Relaxed point defects in Al2TiO5 (Cmcm)

Each is one defect in a periodic cell, named by the atoms that it adds and removes. Nearby atoms may have rearranged, and its site needn't be the most stable one. Unless it was free, the lattice is the bulk crystal's, which may come from another functional.

One interstitial C atom (Al24CO60Ti12, charge +3, atomic moments summing to 0.9 μB), loosely relaxed in HSE06:
97
Lattice="3.5921 -9.347 0 8.9803 4.6735 0 3.5921 0 9.6707" pbc="T T T"
Al 3.549 -8.064 0.317
Al 1.778 -3.347 0.484
Al 7.179 1.327 0.532
Al 3.629 1.368 0.492
O 5.332 -7.705 0.619
Al 8.988 -3.377 0.618
Al 5.382 -3.274 0.552
O 5.399 1.759 0.615
O 3.565 -2.878 0.68
O 7.172 -2.917 0.686
O 8.98 1.818 0.659
O 10.844 -2.927 0.761
O 7.185 -0.396 1.137
O 10.745 -0.385 1.098
O 8.944 -5.113 1.165
O 3.326 -0.372 1.173
O 9.194 4.34 1.174
O 5.149 -5.075 1.301
Ti 5.432 -8.647 2.412
O 7.191 -7.348 2.422
O 3.856 -6.513 2.414
Ti 8.888 -6.44 2.426
C 4.716 -5.55 2.411
O 5.358 -2.424 2.424
O 8.986 -2.416 2.408
Ti 3.537 -1.794 2.411
Ti 7.193 -1.681 2.422
Ti 10.739 -1.639 2.416
O 7.174 2.24 2.409
O 10.741 2.168 2.424
Ti 8.947 2.906 2.415
O 5.154 -5.079 3.523
O 12.775 -4.991 3.638
O 3.326 -0.372 3.64
O 8.954 -5.11 3.715
O 7.213 -0.402 3.717
O 10.739 -0.384 3.714
O 10.834 -2.93 4.068
O 5.33 -7.7 4.218
O 3.571 -2.869 4.157
O 7.188 -2.925 4.156
O 5.406 1.754 4.22
O 8.966 1.829 4.167
Al 7.228 -7.982 4.306
Al 8.995 -3.382 4.277
Al 5.392 -3.275 4.267
Al 7.181 1.321 4.312
Al 10.751 1.337 4.324
Al 12.521 -3.386 4.52
O 7.14 -6.427 5.426
Al 5.338 -6.026 5.363
Al 8.99 -5.984 5.366
O 5.377 -1.741 5.435
Al 3.557 -1.304 5.387
Al 7.209 -1.319 5.373
Al 10.758 -1.279 5.397
Al 8.987 3.351 5.435
O 10.789 -6.425 5.479
O 9.012 -1.808 5.465
O 12.536 -1.78 5.517
O 10.762 2.915 5.514
O 5.376 -4.275 5.829
O 3.646 0.42 5.917
O 9.003 -4.273 5.998
O 7.214 0.412 5.977
O 10.751 0.43 5.968
O 12.489 -4.302 6.054
Ti 7.168 -7.629 7.18
O 5.371 -6.893 7.233
O 8.959 -6.889 7.237
Ti 5.39 -2.987 7.187
O 3.601 -2.235 7.224
O 7.189 -2.239 7.218
Ti 7.18 1.708 7.24
Ti 8.978 -3 7.277
O 10.758 -2.221 7.318
Ti 10.768 1.712 7.28
O 8.965 2.462 7.29
Ti 12.55 -2.965 7.35
O 7.112 -8.978 8.448
O 5.388 -4.265 8.485
O 7.215 0.427 8.549
O 10.808 0.412 8.546
O 12.604 -4.253 8.604
O 8.963 -4.268 8.658
O 7.167 -6.459 8.986
O 5.387 -1.78 8.96
O 10.794 2.928 9.035
O 10.729 -6.419 9.079
Al 8.947 -6.019 9.119
O 12.591 -1.784 9.072
O 8.945 -1.737 9.07
Al 7.146 -1.286 9.102
Al 14.36 -1.295 9.113
Al 12.591 3.342 9.071
Al 12.573 -5.985 9.157
Al 10.769 -1.31 9.15

One interstitial C atom (Al24CO60Ti12, charge +2), loosely relaxed in HSE06:
97
Lattice="3.5921 -9.347 0 8.9803 4.6735 0 3.5921 0 9.6707" pbc="T T T"
Al 3.605 -8.037 0.538
Al 5.569 -3.403 0.543
Al 1.663 -3.264 0.509
Al 9.017 -3.335 0.54
O 5.378 -7.558 0.623
O 7.263 -2.843 0.613
Al 3.572 1.322 0.572
Al 7.124 1.327 0.552
O 8.915 1.753 0.616
O 10.789 -2.787 0.671
O 5.351 1.776 0.679
O 3.659 -3.614 0.895
O 5.838 -5.101 1.085
O 9.011 -5.058 1.139
O 3.587 -0.512 1.064
O 7.176 -0.395 1.136
O 8.941 4.253 1.112
O 11.062 -0.291 1.299
C 3.382 -4.764 1.463
O 1.82 -2.41 2.264
O 7.143 -7.133 2.429
Ti 8.933 -6.373 2.423
Ti 5.266 -6.255 2.367
O 8.976 -2.463 2.445
O 5.381 -2.417 2.354
Ti 7.173 -1.678 2.425
O 7.173 2.237 2.43
Ti 8.965 2.974 2.421
O 12.555 -2.634 2.475
Ti 3.593 -1.632 2.483
Ti 10.778 -1.915 2.592
O 5.345 -5.054 3.72
O 8.936 -5.076 3.714
O 12.624 -5.115 3.718
O 10.755 -0.486 3.74
O 3.581 -0.379 3.715
O 7.172 -0.401 3.706
O 5.38 -7.549 4.218
O 10.763 -2.987 4.198
O 3.573 -2.915 4.158
O 7.145 -2.895 4.2
O 9.019 1.744 4.16
O 5.379 1.775 4.186
Al 7.164 -7.962 4.267
Al 8.916 -3.377 4.332
Al 12.617 -3.398 4.309
Al 5.367 -3.347 4.321
Al 7.186 1.336 4.276
Al 10.781 1.265 4.351
O 10.789 -6.419 5.447
Al 5.371 -6.003 5.365
Al 8.975 -5.99 5.359
Al 3.586 -1.288 5.402
Al 7.173 -1.29 5.374
Al 10.756 -1.309 5.448
Al 9.009 3.348 5.382
O 7.176 -6.409 5.49
O 5.359 -1.764 5.499
O 8.974 -1.78 5.485
O 12.538 -1.773 5.51
O 10.809 2.901 5.502
O 5.368 -4.272 6.004
O 8.957 -4.267 5.986
O 12.57 -4.267 5.977
O 3.598 0.433 5.954
O 7.192 0.431 5.96
O 10.792 0.411 5.995
Ti 7.22 -7.633 7.224
O 5.395 -6.903 7.248
O 8.991 -6.871 7.226
Ti 12.551 -2.963 7.248
O 7.168 -2.167 7.244
Ti 7.207 1.783 7.2
O 9.002 2.477 7.188
Ti 5.38 -2.977 7.254
Ti 8.959 -2.986 7.262
O 3.616 -2.206 7.332
O 10.733 -2.208 7.309
Ti 10.762 1.727 7.281
O 7.198 -8.919 8.54
O 8.981 -4.271 8.545
O 10.676 0.417 8.55
O 7.186 0.508 8.532
O 5.373 -4.263 8.617
O 12.602 -4.225 8.554
O 10.818 -6.419 8.937
Al 14.388 -1.371 8.946
O 7.208 -6.393 9.015
O 12.597 -1.698 8.995
Al 7.196 -1.168 8.952
O 10.741 2.92 9.014
Al 9.049 -6.004 9.092
O 5.48 -1.8 9.094
O 8.874 -1.849 9.123
Al 10.778 -1.298 9.137
Al 12.533 3.377 9.121
Al 12.566 -5.949 9.158

One interstitial C atom (Al24CO60Ti12, charge +1, atomic moments summing to 0.7 μB), loosely relaxed in HSE06:
97
Lattice="3.5921 -9.347 0 8.9803 4.6735 0 3.5921 0 9.6707" pbc="T T T"
Al 3.6 -8.051 0.526
Al 5.549 -3.383 0.528
Al 9.007 -3.351 0.532
Al 1.716 -3.314 0.544
O 5.364 -7.535 0.624
O 7.256 -2.83 0.6
O 10.778 -2.839 0.634
Al 3.556 1.333 0.612
Al 7.136 1.331 0.553
O 8.945 1.728 0.626
O 5.355 1.771 0.654
O 3.679 -3.578 0.953
O 5.889 -5.055 1.062
O 8.999 -5.069 1.13
O 3.579 -0.519 1.074
O 7.183 -0.39 1.137
O 8.964 4.236 1.112
O 11.126 -0.39 1.247
C 3.479 -4.825 1.505
Ti 5.1 -6.12 2.3
O 1.811 -2.452 2.31
O 7.177 -7.161 2.414
Ti 8.91 -6.386 2.42
O 12.486 -2.652 2.448
O 8.968 -2.482 2.437
O 5.402 -2.398 2.379
Ti 7.18 -1.674 2.428
O 7.173 2.227 2.422
Ti 8.964 2.958 2.423
Ti 3.599 -1.672 2.473
Ti 10.765 -1.893 2.57
O 8.94 -5.079 3.714
O 12.607 -5.116 3.714
O 10.734 -0.472 3.737
O 3.573 -0.392 3.695
O 7.184 -0.393 3.71
O 5.376 -5.019 3.755
Al 7.136 -7.958 4.226
O 5.352 -7.54 4.201
O 10.756 -2.963 4.23
O 3.58 -2.908 4.183
O 7.158 -2.878 4.217
O 9.01 1.749 4.175
O 5.377 1.771 4.194
Al 8.925 -3.379 4.328
Al 12.602 -3.394 4.302
Al 5.381 -3.337 4.341
Al 7.18 1.341 4.284
Al 10.781 1.27 4.336
Al 5.373 -5.994 5.335
Al 8.965 -5.993 5.359
Al 3.587 -1.282 5.38
Al 7.174 -1.281 5.378
Al 10.755 -1.309 5.434
Al 9.005 3.354 5.383
O 7.169 -6.416 5.487
O 10.787 -6.412 5.454
O 5.363 -1.752 5.504
O 8.97 -1.763 5.5
O 12.538 -1.756 5.518
O 10.807 2.906 5.502
O 3.578 0.432 5.933
O 5.378 -4.269 6.029
O 8.954 -4.263 5.984
O 12.567 -4.261 5.973
O 7.19 0.437 5.969
O 10.791 0.416 5.991
Ti 7.209 -7.637 7.218
O 8.989 -6.871 7.208
Ti 12.559 -2.952 7.247
Ti 7.199 1.791 7.212
O 9.006 2.481 7.199
O 5.39 -6.912 7.255
Ti 5.387 -2.981 7.272
Ti 8.958 -2.973 7.254
O 3.622 -2.217 7.342
O 7.167 -2.155 7.252
O 10.734 -2.205 7.314
Ti 10.769 1.729 7.277
O 7.221 -8.945 8.528
O 8.948 -4.262 8.53
O 12.59 -4.231 8.542
O 10.69 0.42 8.548
O 7.167 0.517 8.549
O 5.387 -4.268 8.619
O 10.809 -6.408 8.926
O 7.209 -6.426 8.963
O 12.6 -1.693 8.998
Al 14.401 -1.374 8.988
Al 7.192 -1.161 8.964
O 10.758 2.918 9.024
Al 9.038 -5.991 9.098
O 5.494 -1.822 9.121
O 8.876 -1.828 9.119
Al 10.786 -1.294 9.136
Al 12.56 3.356 9.127
Al 12.566 -5.958 9.153

One interstitial C atom (Al24CO60Ti12), loosely relaxed in HSE06:
97
Lattice="3.5921 -9.347 0 8.9803 4.6735 0 3.5921 0 9.6707" pbc="T T T"
Al 3.659 -8.117 0.5
Al 8.953 -3.356 0.545
Al 1.818 -3.297 0.536
Al 5.391 -3.314 0.496
Al 7.178 1.318 0.542
O 5.378 -7.532 0.595
O 3.611 -2.855 0.613
O 7.175 -2.892 0.595
O 10.801 -2.922 0.617
Al 3.563 1.377 0.615
O 8.989 1.718 0.643
O 5.386 1.773 0.632
O 8.985 -5.076 1.123
O 5.425 -5.038 1.06
O 3.585 -0.383 1.136
O 7.177 -0.407 1.118
O 8.976 4.189 1.09
O 11.005 -0.319 1.293
O 7.189 -7.113 2.412
Ti 8.927 -6.393 2.416
Ti 4.972 -6.126 2.413
C 2.924 -5.12 2.418
O 12.627 -2.884 2.411
O 8.911 -2.503 2.416
O 5.397 -2.441 2.407
Ti 10.881 -2.076 2.41
Ti 3.613 -1.689 2.411
Ti 7.183 -1.696 2.417
O 7.178 2.2 2.411
O 10.793 2.245 2.411
Ti 8.964 2.925 2.411
O 11.005 -0.32 3.544
O 12.582 -5.159 3.729
O 8.978 -5.074 3.701
O 3.592 -0.386 3.69
O 7.169 -0.406 3.705
O 5.423 -5.036 3.773
Al 7.157 -7.973 4.205
O 5.378 -7.534 4.229
O 3.613 -2.862 4.213
O 7.168 -2.887 4.235
O 10.804 -2.925 4.205
O 8.993 1.714 4.178
O 5.384 1.778 4.192
Al 8.95 -3.352 4.282
Al 12.639 -3.447 4.307
Al 5.39 -3.319 4.346
Al 7.177 1.32 4.293
Al 10.799 1.376 4.296
Al 5.407 -5.988 5.387
Al 8.99 -5.972 5.355
O 9.015 -1.729 5.436
Al 3.599 -1.273 5.356
Al 7.193 -1.297 5.378
Al 10.816 -1.339 5.428
Al 8.979 3.325 5.395
O 7.199 -6.395 5.51
O 10.781 -6.433 5.472
O 12.581 -1.755 5.499
O 5.385 -1.733 5.523
O 10.786 2.92 5.482
O 3.58 0.445 5.935
O 10.775 0.405 5.898
O 5.377 -4.256 6.022
O 12.587 -4.277 5.977
O 8.997 -4.237 5.951
O 7.19 0.421 5.969
Ti 7.211 -7.627 7.219
O 8.994 -6.884 7.25
Ti 8.98 -2.947 7.239
O 7.194 -2.205 7.228
O 10.796 -2.209 7.249
Ti 10.779 1.698 7.239
O 8.997 2.441 7.22
O 5.394 -6.887 7.262
Ti 5.397 -2.95 7.272
Ti 12.586 -2.969 7.252
O 3.592 -2.228 7.271
Ti 7.19 1.716 7.265
O 7.201 -8.95 8.508
O 8.964 -4.239 8.502
O 12.589 -4.248 8.539
O 10.789 0.409 8.513
O 5.388 -4.259 8.611
O 7.176 0.448 8.558
O 7.191 -6.425 8.997
O 10.797 -6.392 8.989
O 5.395 -1.748 9.012
O 8.987 -1.721 8.99
O 10.774 2.9 9.004
Al 9 -5.985 9.102
Al 12.578 -5.979 9.15
O 12.606 -1.737 9.054
Al 7.197 -1.267 9.14
Al 10.791 -1.306 9.132
Al 14.407 -1.337 9.055
Al 12.565 3.335 9.094

One interstitial P atom (Al24O60PTi12, charge -1), loosely relaxed in r2SCAN:
97
Lattice="3.5921 -9.347 0 8.9803 4.6735 0 3.5921 0 9.6707" pbc="T T T"
Al 3.567 -7.938 0.444
O 5.418 -7.561 0.472
Al 1.794 -3.4 0.531
Al 8.965 -3.359 0.541
Al 3.668 1.283 0.493
Al 5.385 -3.392 0.577
O 3.582 -2.92 0.603
O 7.178 -2.916 0.62
O 10.756 -2.936 0.595
Al 7.209 1.344 0.578
O 5.423 1.814 0.582
O 9.005 1.822 0.648
O 4.029 -0.423 1.011
O 5.394 -5.142 1.12
O 8.977 -5.075 1.129
O 10.738 -0.455 1.097
O 7.202 -0.408 1.122
O 9.19 4.355 1.109
P 1.603 -0.121 2.174
O 12.528 -2.477 2.345
Ti 3.443 -1.695 2.341
O 7.205 -7.2 2.399
Ti 5.382 -6.516 2.391
Ti 8.997 -6.403 2.409
O 5.407 -2.535 2.397
O 8.967 -2.5 2.402
Ti 7.146 -1.746 2.403
Ti 10.754 -1.74 2.412
O 10.791 1.843 2.448
O 7.147 2.166 2.411
Ti 9.108 2.84 2.564
O 5.373 -5.15 3.677
O 8.969 -5.097 3.709
O 10.779 -0.467 3.727
O 3.592 -0.396 3.701
O 7.163 -0.429 3.696
O 12.22 -5.144 3.84
Al 5.377 -3.389 4.214
O 3.6 -2.91 4.197
O 7.176 -2.937 4.19
O 10.755 -2.922 4.207
O 8.977 1.705 4.234
O 5.376 1.756 4.214
Al 7.181 -8.028 4.302
O 5.355 -7.6 4.282
Al 8.967 -3.375 4.292
Al 12.522 -3.421 4.347
Al 7.16 1.294 4.286
Al 10.809 1.255 4.301
Al 3.595 -1.32 5.34
Al 5.363 -5.99 5.352
Al 8.972 -5.993 5.368
Al 7.175 -1.318 5.359
Al 10.763 -1.338 5.388
O 10.768 2.92 5.449
Al 8.944 3.342 5.436
O 10.749 -6.466 5.531
O 7.173 -6.421 5.473
O 8.966 -1.759 5.47
O 12.552 -1.761 5.489
O 5.388 -1.743 5.477
O 5.376 -4.257 5.928
O 8.981 -4.274 5.964
O 12.601 -4.273 6.02
O 3.595 0.41 5.962
O 7.181 0.405 5.95
O 10.793 0.402 5.975
Ti 7.169 -7.607 7.222
Ti 5.397 -2.941 7.212
Ti 8.984 -2.95 7.248
O 3.601 -2.183 7.243
O 7.188 -2.212 7.23
O 10.775 -2.197 7.214
Ti 7.174 1.738 7.241
O 9.003 2.472 7.237
O 8.956 -6.864 7.254
O 5.378 -6.843 7.252
Ti 12.565 -2.927 7.259
Ti 10.793 1.733 7.252
O 7.141 -8.919 8.519
O 8.98 -4.256 8.547
O 5.359 -4.249 8.521
O 12.569 -4.241 8.548
O 7.161 0.406 8.493
O 10.798 0.444 8.554
O 9.015 -1.778 8.945
O 7.163 -6.392 9.001
O 10.812 -6.402 8.963
O 5.422 -1.731 9.001
O 12.552 -1.74 9.01
O 10.815 2.97 9.024
Al 9.004 -5.979 9.096
Al 12.599 -5.965 9.126
Al 7.246 -1.315 9.1
Al 10.77 -1.294 9.137
Al 14.341 -1.308 9.094
Al 12.616 3.369 9.09

One interstitial P atom (Al24O60PTi12, charge +1), loosely relaxed in r2SCAN:
97
Lattice="3.5921 -9.347 0 8.9803 4.6735 0 3.5921 0 9.6707" pbc="T T T"
Al 1.763 -3.252 0.426
Al 3.657 -8.097 0.503
Al 5.392 -3.359 0.521
O 3.584 -2.884 0.545
Al 3.611 1.314 0.533
Al 7.178 1.312 0.55
O 5.416 -7.589 0.599
Al 8.952 -3.352 0.556
O 7.174 -2.911 0.62
O 5.391 1.765 0.641
O 8.969 1.75 0.608
O 10.807 -2.928 0.652
O 5.409 -5.105 1.107
O 8.988 -5.082 1.127
O 3.605 -0.417 1.121
O 7.178 -0.413 1.129
O 8.969 4.215 1.089
O 10.826 -0.303 1.194
O 7.174 -7.153 2.412
Ti 5.359 -6.453 2.406
Ti 8.977 -6.397 2.415
P 2.994 -4.784 2.405
O 12.685 -2.853 2.416
O 5.376 -2.494 2.415
O 8.946 -2.518 2.415
Ti 10.897 -2.11 2.415
Ti 3.593 -1.715 2.411
Ti 7.181 -1.722 2.418
O 7.182 2.186 2.41
O 10.761 2.257 2.41
Ti 8.964 2.952 2.413
O 10.832 -0.307 3.623
O 5.41 -5.103 3.707
O 8.987 -5.081 3.701
O 12.561 -5.132 3.739
O 3.602 -0.417 3.705
O 7.176 -0.416 3.704
O 5.422 -7.587 4.228
O 7.172 -2.908 4.212
O 10.811 -2.929 4.179
O 8.968 1.744 4.209
O 5.389 1.766 4.186
Al 7.205 -8.035 4.285
Al 5.389 -3.359 4.29
Al 8.953 -3.352 4.283
Al 12.644 -3.422 4.318
O 3.581 -2.885 4.275
Al 7.177 1.309 4.293
Al 10.742 1.416 4.391
Al 5.407 -5.976 5.369
Al 8.986 -5.966 5.37
O 9.018 -1.74 5.43
Al 3.597 -1.297 5.389
Al 7.199 -1.302 5.373
Al 10.802 -1.305 5.442
Al 8.954 3.353 5.41
O 7.2 -6.409 5.493
O 10.764 -6.424 5.483
O 5.397 -1.739 5.495
O 12.581 -1.748 5.453
O 10.76 2.953 5.504
O 12.576 -4.255 5.982
O 5.393 -4.25 5.961
O 9 -4.236 5.95
O 3.605 0.432 5.959
O 7.185 0.421 5.963
O 10.757 0.423 5.956
Ti 7.202 -7.604 7.236
Ti 5.395 -2.919 7.214
Ti 8.994 -2.938 7.249
O 3.582 -2.186 7.248
O 7.205 -2.183 7.226
O 10.805 -2.174 7.244
Ti 7.182 1.729 7.25
O 8.974 2.486 7.24
O 8.982 -6.854 7.269
O 5.393 -6.842 7.257
Ti 12.588 -2.945 7.264
Ti 10.765 1.735 7.278
O 7.18 -8.928 8.519
O 5.372 -4.244 8.535
O 8.989 -4.25 8.523
O 7.205 0.425 8.537
O 10.785 0.418 8.541
O 12.586 -4.237 8.552
O 7.183 -6.417 9.043
O 10.791 -6.413 9.015
O 5.38 -1.717 8.978
O 9 -1.742 9.002
O 10.761 2.925 9.008
Al 8.998 -5.981 9.112
Al 12.569 -5.973 9.133
O 12.602 -1.739 9.07
Al 7.205 -1.298 9.104
Al 10.787 -1.304 9.141
Al 14.387 -1.297 9.054
Al 12.55 3.359 9.085

One interstitial P atom (Al24O60PTi12, charge +3), loosely relaxed in r2SCAN:
97
Lattice="3.5921 -9.347 0 8.9803 4.6735 0 3.5921 0 9.6707" pbc="T T T"
Al 3.425 -7.978 0.488
Al 8.923 -3.379 0.524
Al 3.738 1.377 0.505
Al 5.364 -3.361 0.551
O 10.688 -2.941 0.612
O 3.516 -2.845 0.625
Al 7.238 1.327 0.561
O 5.456 1.772 0.636
O 9.069 1.836 0.624
Al 1.799 -3.518 0.695
O 7.156 -2.924 0.658
O 5.379 -8.153 0.765
O 5.342 -5.193 1.051
O 8.958 -5.096 1.115
O 10.766 -0.53 1.132
P 1.777 -0.384 1.097
O 3.601 -0.368 1.082
O 7.237 -0.407 1.136
O 8.964 4.304 1.068
O 7.168 -7.134 2.32
O 12.574 -2.504 2.334
Ti 5.374 -6.37 2.447
Ti 9 -6.386 2.41
O 5.335 -2.52 2.393
O 8.953 -2.507 2.442
Ti 7.172 -1.735 2.404
O 7.24 2.202 2.403
Ti 3.503 -1.862 2.51
Ti 10.752 -1.808 2.462
O 10.783 1.819 2.544
Ti 9.072 2.819 2.529
O 5.374 -5.097 3.694
O 8.961 -5.095 3.702
O 12.632 -5.139 3.695
O 3.552 -0.462 3.678
O 10.77 -0.513 3.749
O 7.154 -0.412 3.686
O 5.368 1.747 4.142
O 5.389 -7.62 4.153
O 3.599 -2.96 4.214
O 10.773 -2.989 4.204
O 7.162 -2.922 4.181
O 8.975 1.717 4.228
Al 7.185 -8.058 4.261
Al 5.399 -3.362 4.259
Al 8.954 -3.375 4.282
Al 12.575 -3.408 4.309
Al 7.15 1.313 4.277
Al 10.776 1.199 4.351
Al 7.15 -1.295 5.32
O 7.172 -6.449 5.445
Al 5.382 -6.046 5.358
Al 8.966 -5.977 5.356
Al 10.777 -1.374 5.407
Al 3.592 -1.318 5.382
Al 8.99 3.336 5.418
O 10.767 -6.43 5.455
O 5.376 -1.787 5.466
O 8.936 -1.754 5.486
O 12.584 -1.796 5.463
O 10.8 2.865 5.52
O 5.396 -4.31 5.933
O 3.612 0.405 5.933
O 7.121 0.41 5.949
O 8.928 -4.251 5.972
O 12.61 -4.285 5.96
O 10.786 0.367 6.004
Ti 7.167 -7.619 7.2
O 8.964 -6.823 7.241
Ti 5.393 -3.053 7.168
Ti 12.562 -2.958 7.247
Ti 8.962 -2.892 7.205
O 10.767 -2.215 7.202
Ti 7.173 1.721 7.208
O 5.398 -6.832 7.272
Ti 10.771 1.709 7.27
O 8.956 2.479 7.264
O 3.666 -2.195 7.358
O 7.098 -2.168 7.368
O 7.053 -8.904 8.498
O 12.492 -4.27 8.525
O 8.928 -4.164 8.534
O 7.319 0.451 8.519
O 5.405 -4.175 8.609
O 10.821 0.43 8.565
Al 8.96 -5.852 8.937
O 12.548 -1.754 8.989
O 9.021 -1.732 9.022
Al 7.301 -1.28 9.05
O 10.747 2.927 9.008
Al 12.462 3.388 9.034
O 7.236 -6.467 9.078
O 10.683 -6.465 9.089
Al 12.552 -5.98 9.118
Al 10.791 -1.295 9.141
Al 14.337 -1.322 9.111
O 5.388 -1.195 9.343

One interstitial P atom (Al24O60PTi12, charge +5), loosely relaxed in r2SCAN:
97
Lattice="3.5921 -9.347 0 8.9803 4.6735 0 3.5921 0 9.6707" pbc="T T T"
Al 1.753 -3.364 0.503
Al 8.994 -3.359 0.55
Al 3.543 1.256 0.499
Al 7.194 1.296 0.48
Al 3.546 -8.06 0.57
Al 5.285 -3.345 0.565
O 3.541 -2.943 0.624
O 8.953 1.75 0.608
O 10.757 -2.938 0.667
O 5.342 1.714 0.72
O 7.118 -3.324 1.015
O 7.149 -0.486 1.041
O 5.367 -7.69 1.066
O 3.595 -0.432 1.119
O 10.702 -0.405 1.094
O 8.913 4.245 1.143
O 8.792 -5.131 1.227
O 5.466 -5.297 1.272
O 3.665 -6.885 2.411
O 7.058 -6.773 2.414
Ti 9.082 -6.667 2.417
P 5.294 -6.635 2.418
Ti 7.159 -4.685 2.42
O 5.315 -2.479 2.419
O 8.958 -2.428 2.418
Ti 3.527 -1.719 2.421
Ti 7.144 -1.63 2.413
Ti 10.744 -1.637 2.414
O 7.216 2.081 2.415
O 10.74 2.185 2.418
Ti 8.992 2.943 2.42
O 5.473 -5.307 3.557
O 8.791 -5.134 3.625
O 12.495 -5.094 3.702
O 3.588 -0.432 3.719
O 10.72 -0.402 3.723
O 5.364 -7.697 3.765
O 7.124 -3.324 3.824
O 7.157 -0.491 3.791
O 5.331 1.698 4.102
O 3.538 -2.937 4.208
O 10.77 -2.925 4.174
O 8.943 1.754 4.219
Al 7.127 -8.097 4.348
Al 9.009 -3.36 4.289
Al 12.531 -3.384 4.293
Al 5.285 -3.34 4.273
Al 7.187 1.29 4.33
Al 10.726 1.316 4.314
O 7.09 -6.523 5.427
O 10.683 -6.428 5.436
Al 8.893 -6.004 5.394
Al 5.374 -5.935 5.445
O 5.446 -1.814 5.424
O 8.868 -1.835 5.412
O 12.631 -1.806 5.415
Al 3.574 -1.35 5.384
Al 10.759 -1.322 5.365
Al 8.915 3.352 5.356
O 10.729 2.924 5.481
Al 7.158 -1.217 5.558
O 8.918 -4.283 5.94
O 5.387 -4.242 5.867
O 12.59 -4.269 5.966
O 3.532 0.381 5.985
O 10.724 0.406 5.977
O 7.134 0.472 5.994
O 8.908 -6.817 7.244
Ti 8.954 -2.981 7.244
O 3.576 -2.197 7.215
O 10.744 -2.166 7.172
Ti 10.725 1.792 7.192
Ti 7.148 -7.673 7.292
Ti 5.353 -2.963 7.266
Ti 12.549 -2.992 7.256
O 7.191 -2.172 7.289
O 14.337 -2.2 7.331
Ti 7.124 1.769 7.269
O 8.892 2.53 7.271
O 5.357 -4.31 8.485
O 7.119 0.405 8.534
O 10.723 0.488 8.501
O 7.234 -8.945 8.575
O 8.963 -4.25 8.616
O 12.49 -4.273 8.591
Al 10.745 -1.195 8.932
O 5.359 -1.784 9
O 10.708 2.933 9.046
O 7.216 -6.48 9.127
O 10.68 -6.501 9.096
Al 12.504 -5.999 9.104
Al 8.94 -5.946 9.079
O 9.043 -1.822 9.074
O 12.444 -1.832 9.089
Al 7.163 -1.336 9.124
Al 14.336 -1.349 9.141
Al 12.537 3.341 9.142

One interstitial P atom (Al24O60PTi12, atomic moments summing to 0.9 μB), loosely relaxed in r2SCAN:
97
Lattice="3.5921 -9.347 0 8.9803 4.6735 0 3.5921 0 9.6707" pbc="T T T"
Al 1.767 -3.259 0.431
Al 3.644 -8.097 0.508
Al 5.397 -3.361 0.512
O 3.588 -2.876 0.534
Al 3.604 1.314 0.545
Al 7.177 1.309 0.55
O 5.408 -7.6 0.586
Al 8.961 -3.353 0.554
O 7.179 -2.909 0.614
O 10.803 -2.932 0.626
O 8.97 1.744 0.606
O 5.39 1.758 0.635
O 5.404 -5.089 1.093
O 8.985 -5.083 1.126
O 3.603 -0.423 1.123
O 7.182 -0.414 1.13
O 8.962 4.208 1.087
O 10.861 -0.297 1.197
O 7.181 -7.175 2.412
Ti 5.332 -6.465 2.407
Ti 8.958 -6.409 2.415
P 3.055 -4.761 2.408
O 12.669 -2.881 2.414
O 5.38 -2.502 2.416
O 8.942 -2.528 2.415
Ti 10.896 -2.094 2.415
Ti 3.596 -1.738 2.411
Ti 7.187 -1.735 2.419
O 7.178 2.176 2.41
O 10.754 2.261 2.41
Ti 8.955 2.946 2.413
O 10.867 -0.299 3.625
O 5.406 -5.088 3.721
O 8.983 -5.082 3.701
O 12.554 -5.139 3.738
O 3.599 -0.424 3.702
O 7.178 -0.415 3.707
O 5.413 -7.598 4.24
O 7.177 -2.906 4.218
O 10.807 -2.933 4.203
O 8.968 1.737 4.213
O 5.388 1.759 4.192
Al 7.197 -8.036 4.276
Al 5.394 -3.361 4.301
Al 8.961 -3.352 4.281
Al 12.63 -3.423 4.313
O 3.585 -2.878 4.289
Al 7.175 1.307 4.294
Al 10.745 1.412 4.387
Al 5.409 -5.974 5.361
Al 8.983 -5.963 5.365
O 9.016 -1.73 5.428
Al 3.598 -1.293 5.388
Al 7.199 -1.3 5.373
Al 10.805 -1.31 5.429
Al 8.952 3.355 5.409
O 7.201 -6.408 5.492
O 10.762 -6.423 5.481
O 5.398 -1.731 5.497
O 12.584 -1.744 5.457
O 10.757 2.955 5.5
O 8.996 -4.235 5.948
O 5.398 -4.252 5.97
O 12.574 -4.258 5.979
O 3.605 0.433 5.955
O 7.185 0.423 5.966
O 10.755 0.419 5.954
Ti 7.199 -7.597 7.234
Ti 5.397 -2.915 7.219
Ti 8.995 -2.928 7.245
O 3.58 -2.178 7.249
O 7.205 -2.171 7.23
O 10.804 -2.165 7.242
O 8.972 2.492 7.239
O 5.395 -6.84 7.259
O 8.983 -6.849 7.267
Ti 12.587 -2.937 7.26
Ti 7.179 1.737 7.254
Ti 10.766 1.739 7.274
O 7.177 -8.929 8.517
O 5.368 -4.248 8.541
O 8.992 -4.249 8.514
O 12.581 -4.238 8.549
O 7.204 0.428 8.541
O 10.784 0.419 8.541
O 7.187 -6.416 9.036
O 10.791 -6.412 9.014
O 5.378 -1.714 8.987
O 9.003 -1.734 9.003
O 10.759 2.926 9.01
Al 8.998 -5.977 9.121
Al 12.566 -5.969 9.137
O 12.601 -1.732 9.068
Al 7.206 -1.294 9.105
Al 10.79 -1.301 9.142
Al 14.391 -1.301 9.066
Al 12.548 3.359 9.084
